Relaxed crystal structures

Na3Fe5O8 (P-4), relaxed in r2SCAN+U:
{"group": "P-4", "cell": {"a": 5.123, "c": 7.849}, "sites": [["Fe", "1a", 0, 0, 0], ["Fe", "1c", 0.5, 0.5, 0], ["Fe", "2g", 0, 0.5, 0.2404], ["Fe", "1b", 0, 0, 0.5], ["Na", "2g", 0, 0.5, 0.7648], ["Na", "1d", 0.5, 0.5, 0.5], ["O", "4h", 0.2139, 0.2907, 0.1], ["O", "4h", 0.182, 0.746, 0.3729]]}

Na3Fe4O7 (P1), relaxed in r2SCAN+U:
{"group": "P1", "cell": {"a": 5.032, "b": 5.584, "c": 7.741, "alpha": 76.31, "beta": 89.96, "gamma": 62.52}, "sites": [["Fe", "1a", 0, 0, 0], ["Fe", "1a", 0.7275, 0.5619, 0.137], ["Fe", "1a", 0.1559, 0.7055, 0.4176], ["Fe", "1a", 0.8691, 0.2739, 0.5666], ["Na", "1a", 0.4363, 0.1405, 0.2783], ["Na", "1a", 0.585, 0.8386, 0.7146], ["Na", "1a", 0.2842, 0.4313, 0.85], ["O", "1a", 0.3047, 0.8242, 0.2056], ["O", "1a", 1.0111, 0.4583, 0.3804], ["O", "1a", 0.842, 0.9867, 0.4956], ["O", "1a", 0.4833, 0.5344, 0.5958], ["O", "1a", 0.1202, 0.1373, 0.7829], ["O", "1a", 0.8941, 0.7375, 0.9641], ["O", "1a", 0.6702, 0.2876, 0.0617]]}

Na3Fe4O8 (P-4), relaxed in r2SCAN+U:
{"group": "P-4", "cell": {"a": 5.235, "c": 7.454}, "sites": [["Fe", "1c", 0.5, 0.5, 0], ["Fe", "2g", 0, 0.5, 0.2393], ["Fe", "1b", 0, 0, 0.5], ["Na", "2g", 0, 0.5, 0.7912], ["Na", "1d", 0.5, 0.5, 0.5], ["O", "4h", 0.2468, 0.3279, 0.1011], ["O", "4h", 0.176, 0.747, 0.3705]]}
